Relaxed crystal structures

Mg2IrH5 (P4/nmm), relaxed in r2SCAN:
{"group": "P4/nmm", "origin": 2, "cell": {"a": 4.568, "c": 6.944}, "sites": [["Mg", "2a", 0.75, 0.25, 0], ["Mg", "2b", 0.75, 0.25, 0.5], ["Ir", "2c", 0.25, 0.25, 0.2581], ["H", "2c", 0.25, 0.25, 0.4997], ["H", "8j", 0.5045, 0.5045, 0.2373]]}

Mg2RhH5 (I4mm), relaxed in r2SCAN:
{"group": "I4mm", "cell": {"a": 4.565, "c": 6.875}, "sites": [["Mg", "4b", 0, 0.5, 0.245], ["Rh", "2a", 0, 0, -0.0025], ["H", "2a", 0, 0, 0.2407], ["H", "8c", 0.2524, 0.2524, 0.9785]]}
